Relaxed structures: P6/mmm TiB2(10-11) on P63/mmc AuSn(10-11)

7 cells of TiB2(10-11) on 3 of AuSn(10-11), with [11-2-3] along [1-210]; the film is strained by +2.1% and −2.5% in the plane and +0.2% along its normal. The learned potential PET-MAD placed the film on the substrate, for up to three pairs of terminations. DFT then relaxed up to 6 Å on each side of the interface, with the rest of the substrate held and the rest of the film rigid, and the same atoms of each slab alone.

The interface (24 Au, 84 B, 24 Sn and 42 Ti atoms), relaxed in r2SCAN+rVV10:
174
Lattice="4.3343 0 0 -2.1671 20.1888 0 0 0 38.4" pbc="T T F"
Au -0.002 5.425 7.56
Au 2.165 12.155 7.56
Au -0.002 18.885 7.56
Sn 2.167 1.193 8.353
Sn 0 7.922 8.353
Sn 2.167 14.652 8.353
Au 0 2.871 8.668
Au 2.168 9.601 8.668
Au 0 16.33 8.668
Sn 2.166 4.655 9.003
Sn -0.001 11.385 9.003
Sn 2.166 18.115 9.003
Au -0.004 0.54 10.256
Au 2.163 7.27 10.256
Au -0.004 14 10.256
Sn 0.001 3.048 11.584
Sn 2.168 9.777 11.584
Sn 0.001 16.507 11.584
Au 2.167 4.888 11.801
Au 0 11.618 11.801
Au 2.167 18.348 11.801
Sn 2.166 0.018 12.034
Sn -0.001 6.747 12.034
Sn 2.166 13.477 12.034
Au 2.167 2.542 13.357
Au 0 9.272 13.357
Au 2.167 16.001 13.357
Sn 2.08 5.14 14.589
Sn 2.327 18.554 14.558
Sn -0.105 11.802 14.688
Au 2.258 0.214 14.845
Au -0.111 6.955 14.949
Au 2.124 13.63 14.891
Sn 0.068 1.929 15.164
Sn 0.013 15.471 15.223
Sn 2.102 8.823 15.258
Au -0.062 4.419 16.247
Au 0.23 18.079 16.247
Au 1.936 11.404 16.619
Sn 2.314 0.265 17.901
Sn 2.565 14.002 17.903
Sn 2.164 3.973 17.995
Au 1.94 8.231 18.015
Sn -1.848 17.835 17.954
Au 0.113 2.018 18.062
Sn -0.207 6.553 18.07
Sn -0.287 10.381 18.091
Au 0.389 15.935 18.07
B 3.498 2.366 20.111
B 1.037 8.164 20.13
B -0.545 16.735 20.1
B 0.395 19.657 20.138
B 0.118 5.264 20.164
B 1.971 11.026 20.212
B -1.46 13.869 20.195
Ti 0.361 0.272 20.41
Ti 2.23 6.064 20.419
Ti 1.286 3.166 20.515
Ti 3.155 8.96 20.514
Ti -0.262 11.832 20.539
Ti 0.669 14.67 20.481
Ti 1.579 17.549 20.514
B 3.455 3.997 20.716
B 0.979 9.775 20.742
B -0.581 18.381 20.715
B 2.516 1.112 20.751
B 0.054 6.902 20.758
B 1.883 12.62 20.764
B -1.516 15.503 20.773
B 1.492 1.481 22.128
B 2.43 4.373 22.12
B 3.358 7.262 22.138
B -0.049 10.143 22.148
B 1.795 15.891 22.142
B -1.603 18.777 22.111
B 0.876 13.015 22.167
Ti 3.631 2.302 22.475
Ti 0.226 5.196 22.476
Ti 1.161 8.076 22.487
Ti 2.082 10.948 22.527
Ti -1.33 13.828 22.498
Ti -0.4 16.709 22.479
Ti 0.529 19.6 22.465
B 0.502 0.223 22.788
B 1.439 3.117 22.81
B 2.369 6.001 22.794
B 3.299 8.884 22.823
B -0.11 11.764 22.837
B 0.811 14.645 22.825
B 1.744 17.529 22.812
B 3.818 0.608 24.17
B 0.415 3.496 24.177
B 1.345 6.38 24.175
B 2.274 9.26 24.19
B -1.133 12.147 24.195
B -0.207 15.032 24.187
B 0.721 17.916 24.177
Ti 1.622 1.426 24.506
Ti 2.553 4.313 24.512
Ti 3.484 7.195 24.511
Ti 0.077 10.078 24.527
Ti 1.003 12.965 24.525
Ti 1.931 15.848 24.515
Ti -1.474 18.731 24.508
B 3.766 2.238 24.853
B 0.361 5.122 24.853
B 1.29 8.007 24.853
B 2.218 10.891 24.853
B -1.187 13.775 24.853
B -0.258 16.659 24.853
B 0.67 19.543 24.853
B 2.739 2.624 26.21
B 3.667 5.508 26.21
B 0.262 8.392 26.21
B 1.191 11.277 26.21
B 2.119 14.161 26.21
B -1.286 17.045 26.21
B -0.357 19.929 26.21
Ti 3.951 0.555 26.549
Ti 0.546 3.439 26.549
Ti 1.475 6.324 26.549
Ti 2.403 9.208 26.549
Ti -1.002 12.092 26.549
Ti -0.073 14.976 26.549
Ti 0.855 17.86 26.549
B 1.755 1.37 26.874
B 2.684 4.254 26.874
B -0.722 7.139 26.874
B 0.207 10.023 26.874
B 1.136 12.907 26.874
B 2.065 15.791 26.874
B -1.341 18.675 26.874
B 0.735 1.752 28.246
B 1.664 4.636 28.246
B 2.592 7.52 28.246
B -0.813 10.404 28.246
B 0.116 13.288 28.246
B 1.044 16.172 28.246
B 1.973 19.056 28.246
Ti 2.875 2.568 28.552
Ti -0.531 5.452 28.552
Ti 0.398 8.336 28.552
Ti 1.327 11.22 28.552
Ti 2.255 14.105 28.552
Ti -1.15 16.989 28.552
Ti -0.221 19.873 28.552
B 4.082 0.499 28.917
B 0.676 3.384 28.917
B 1.605 6.268 28.917
B 2.534 9.152 28.917
B -0.872 12.036 28.917
B 0.057 14.92 28.917
B 0.986 17.804 28.917
B 3.066 0.881 30.392
B -0.339 3.765 30.392
B 0.589 6.649 30.392
B 1.518 9.534 30.392
B 2.447 12.418 30.392
B -0.959 15.302 30.392
B -0.03 18.186 30.392
Ti 0.904 1.681 30.559
Ti 1.833 4.565 30.559
Ti 2.762 7.449 30.559
Ti -0.644 10.333 30.559
Ti 0.285 13.217 30.559
Ti 1.214 16.102 30.559
Ti 2.143 18.986 30.559
B 2.946 2.531 30.86
B -0.46 5.415 30.86
B 0.469 8.3 30.86
B 1.398 11.184 30.86
B 2.327 14.068 30.86
B -1.079 16.952 30.86
B -0.15 19.836 30.86

The strained slab of P6/mmm TiB2(10-11) alone (84 B and 42 Ti atoms), relaxed in r2SCAN+rVV10:
126
Lattice="4.3343 0 0 -2.1671 20.1888 0 0 0 24" pbc="T T F"
B 3.611 2.29 6.666
B 0.206 5.174 6.666
B 1.135 8.058 6.666
B 2.064 10.942 6.666
B -1.342 13.826 6.666
B -0.413 16.71 6.666
B 0.516 19.595 6.666
Ti 0.372 0.266 6.953
Ti 1.301 3.15 6.953
Ti 2.23 6.035 6.953
Ti 3.159 8.919 6.953
Ti -0.247 11.803 6.953
Ti 0.682 14.687 6.953
Ti 1.611 17.571 6.953
B 2.556 1.059 7.147
B 3.484 3.943 7.147
B 0.079 6.827 7.147
B 1.008 9.711 7.147
B 1.936 12.596 7.147
B -1.469 15.48 7.147
B -0.54 18.364 7.147
B 1.511 1.457 8.582
B 2.44 4.341 8.582
B 3.368 7.225 8.582
B -0.037 10.109 8.582
B 0.892 12.993 8.582
B 1.82 15.877 8.582
B -1.585 18.761 8.582
Ti 3.646 2.265 8.98
Ti 0.24 5.149 8.98
Ti 1.169 8.033 8.98
Ti 2.098 10.917 8.98
Ti -1.308 13.802 8.98
Ti -0.379 16.686 8.98
Ti 0.55 19.57 8.98
B 0.525 0.203 9.274
B 1.454 3.087 9.274
B 2.382 5.971 9.274
B 3.311 8.855 9.274
B -0.094 11.739 9.274
B 0.835 14.623 9.274
B 1.763 17.507 9.274
B 3.839 0.582 10.652
B 0.433 3.466 10.652
B 1.362 6.35 10.652
B 2.291 9.235 10.652
B -1.115 12.119 10.652
B -0.186 15.003 10.652
B 0.743 17.887 10.652
Ti 1.64 1.399 10.98
Ti 2.568 4.284 10.98
Ti 3.497 7.168 10.98
Ti 0.092 10.052 10.98
Ti 1.021 12.936 10.98
Ti 1.949 15.82 10.98
Ti -1.456 18.704 10.98
B 3.783 2.212 11.323
B 0.378 5.096 11.323
B 1.307 7.98 11.323
B 2.235 10.864 11.323
B -1.17 13.749 11.323
B -0.241 16.633 11.323
B 0.687 19.517 11.323
B 2.756 2.598 12.679
B 3.685 5.482 12.679
B 0.279 8.366 12.679
B 1.208 11.25 12.679
B 2.136 14.134 12.679
B -1.269 17.019 12.679
B -0.34 19.903 12.679
Ti 3.968 0.529 13.019
Ti 0.563 3.413 13.019
Ti 1.492 6.297 13.019
Ti 2.421 9.181 13.019
Ti -0.985 12.066 13.019
Ti -0.056 14.95 13.019
Ti 0.873 17.834 13.019
B 1.772 1.344 13.343
B 2.701 4.228 13.343
B -0.705 7.112 13.343
B 0.224 9.996 13.343
B 1.153 12.881 13.343
B 2.082 15.765 13.343
B -1.324 18.649 13.343
B 0.752 1.726 14.715
B 1.681 4.61 14.715
B 2.609 7.494 14.715
B -0.796 10.378 14.715
B 0.133 13.262 14.715
B 1.061 16.146 14.715
B 1.99 19.03 14.715
Ti 2.892 2.542 15.021
Ti -0.514 5.426 15.021
Ti 0.415 8.31 15.021
Ti 1.344 11.194 15.021
Ti 2.273 14.078 15.021
Ti -1.133 16.962 15.021
Ti -0.204 19.847 15.021
B 4.099 0.473 15.387
B 0.693 3.357 15.387
B 1.622 6.241 15.387
B 2.551 9.126 15.387
B -0.855 12.01 15.387
B 0.074 14.894 15.387
B 1.003 17.778 15.387
B 3.083 0.855 16.861
B -0.322 3.739 16.861
B 0.606 6.623 16.861
B 1.535 9.507 16.861
B 2.464 12.392 16.861
B -0.941 15.276 16.861
B -0.013 18.16 16.861
Ti 0.921 1.655 17.028
Ti 1.85 4.539 17.028
Ti 2.779 7.423 17.028
Ti -0.627 10.307 17.028
Ti 0.302 13.191 17.028
Ti 1.231 16.075 17.028
Ti 2.16 18.959 17.028
B 2.963 2.505 17.33
B -0.443 5.389 17.33
B 0.486 8.273 17.33
B 1.415 11.157 17.33
B 2.344 14.041 17.33
B -1.062 16.926 17.33
B -0.133 19.81 17.33

The interface (24 Au, 84 B, 24 Sn and 42 Ti atoms), relaxed in r2SCAN+rVV10:
174
Lattice="4.3343 0 0 -2.1671 20.1888 0 0 0 38.4" pbc="T T F"
Sn 2.171 1.294 7.585
Sn 0.004 8.024 7.585
Sn 2.171 14.754 7.585
Au 0.009 3.176 7.892
Au 2.176 9.905 7.892
Au 0.009 16.635 7.892
Sn 2.177 4.809 7.963
Sn 0.01 11.538 7.963
Sn 2.177 18.268 7.963
Au 0.001 0.571 9.31
Au 2.168 7.3 9.31
Au 0.001 14.03 9.31
Sn 0.003 3.061 10.69
Sn 2.17 9.79 10.69
Sn 0.002 16.52 10.69
Au 2.168 4.897 10.873
Au 0.001 11.627 10.873
Au 2.169 18.356 10.873
Sn 2.17 0.035 11.084
Sn 0.002 6.765 11.084
Sn 2.17 13.495 11.084
Au 2.167 2.542 12.458
Au 0 9.272 12.458
Au 2.167 16.001 12.458
Sn 2.137 5.155 13.653
Sn -0.144 11.837 13.741
Au 2.164 0.061 13.906
Sn 2.201 18.425 13.927
Au -0.045 7.002 13.997
Au 2.121 13.685 14.05
Sn 0.005 1.96 14.245
Sn 2.16 8.762 14.263
Sn -0.019 15.493 14.316
Au -0.045 4.625 15.339
Au 1.93 11.155 15.509
Au 0.244 17.683 15.932
Sn 2.546 0.203 16.621
Sn 0.749 7.16 16.678
Au 1.109 2.682 16.782
Sn 1.519 13.706 16.775
Sn -0.233 10.844 17.253
Sn -1.831 17.74 17.848
Sn 3.193 3.949 17.897
Au 1.938 9.386 18.075
Au 0.278 15.769 18.081
Au 0.358 0.523 18.21
Au 2.967 6.674 18.201
Au -0.847 13.143 18.466
B 1.993 6.309 20.129
B 1.094 9.205 20.096
B 0.233 12.099 20.138
B -0.72 15.037 20.072
B 3.856 0.538 20.172
B 2.951 3.434 20.152
B -1.68 17.888 20.161
Ti 0.745 2.614 20.419
Ti 3.228 8.403 20.449
Ti 2.321 11.283 20.442
Ti 1.402 14.176 20.422
Ti -0.194 5.52 20.482
Ti 0.458 17.096 20.482
Ti -0.49 19.923 20.508
B 2.889 1.808 20.713
B 1.946 4.687 20.713
B 1.025 7.577 20.704
B 0.132 10.469 20.696
B -1.73 16.245 20.72
B -0.763 13.384 20.755
B 1.647 19.122 20.77
B 1.871 1.434 22.11
B 0.943 4.309 22.109
B 0.019 7.204 22.104
B -0.9 10.089 22.094
B 2.506 12.979 22.095
B 1.577 15.855 22.1
B 0.64 18.739 22.146
Ti 1.236 9.28 22.447
Ti -0.614 15.05 22.444
Ti 4.015 0.624 22.474
Ti 3.08 3.505 22.465
Ti 2.158 6.389 22.455
Ti 0.308 12.164 22.457
Ti -1.556 17.925 22.474
B 0.885 2.687 22.779
B -0.04 5.571 22.786
B 3.369 8.46 22.779
B 2.447 11.344 22.771
B 1.519 14.229 22.775
B 0.589 17.106 22.796
B -0.348 19.997 22.805
B 1.421 10.961 24.148
B 0.492 13.847 24.148
B -0.134 2.307 24.154
B 3.273 5.192 24.155
B 2.347 8.078 24.152
B -0.438 16.725 24.157
B -1.369 19.614 24.166
Ti 2.007 1.496 24.49
Ti 1.078 4.375 24.486
Ti 0.151 7.262 24.483
Ti -0.776 10.144 24.481
Ti 2.631 13.031 24.48
Ti 1.703 15.914 24.487
Ti 0.77 18.796 24.496
B 4.152 0.681 24.826
B 3.224 3.565 24.826
B 2.295 6.449 24.826
B 1.366 9.334 24.826
B 0.437 12.218 24.826
B -0.491 15.102 24.826
B -1.42 17.986 24.826
B 3.125 0.295 26.182
B 2.196 3.18 26.182
B 1.267 6.064 26.182
B 0.339 8.948 26.182
B -0.59 11.832 26.182
B -1.519 14.716 26.182
B 1.887 17.6 26.182
Ti 0.003 2.364 26.522
Ti 3.409 5.248 26.522
Ti 2.48 8.133 26.522
Ti 1.551 11.017 26.522
Ti 0.622 13.901 26.522
Ti -0.306 16.785 26.522
Ti -1.235 19.669 26.522
B 2.141 1.549 26.846
B 1.213 4.434 26.846
B 0.284 7.318 26.846
B -0.645 10.202 26.846
B 2.76 13.086 26.846
B 1.832 15.97 26.846
B 0.903 18.854 26.846
B 1.121 1.168 28.219
B 0.192 4.052 28.219
B -0.737 6.936 28.219
B 2.669 9.82 28.219
B 1.74 12.704 28.219
B 0.811 15.588 28.219
B -0.117 18.473 28.219
Ti 3.261 0.351 28.524
Ti 2.332 3.236 28.524
Ti 1.403 6.12 28.524
Ti 0.475 9.004 28.524
Ti -0.454 11.888 28.524
Ti -1.383 14.772 28.524
Ti 2.022 17.656 28.524
B 0.134 2.42 28.89
B 3.539 5.304 28.89
B 2.61 8.188 28.89
B 1.681 11.073 28.89
B 0.753 13.957 28.89
B -0.176 16.841 28.89
B -1.105 19.725 28.89
B 3.452 2.038 30.365
B 2.523 4.923 30.365
B 1.595 7.807 30.365
B 0.666 10.691 30.365
B -0.263 13.575 30.365
B -1.192 16.459 30.365
B 2.214 19.343 30.365
Ti 1.29 1.239 30.531
Ti 0.362 4.123 30.531
Ti -0.567 7.007 30.531
Ti 2.838 9.891 30.531
Ti 1.91 12.775 30.531
Ti 0.981 15.659 30.531
Ti 0.052 18.543 30.531
B 3.332 0.388 30.833
B 2.403 3.272 30.833
B 1.474 6.157 30.833
B 0.546 9.041 30.833
B -0.383 11.925 30.833
B -1.312 14.809 30.833
B 2.094 17.693 30.833
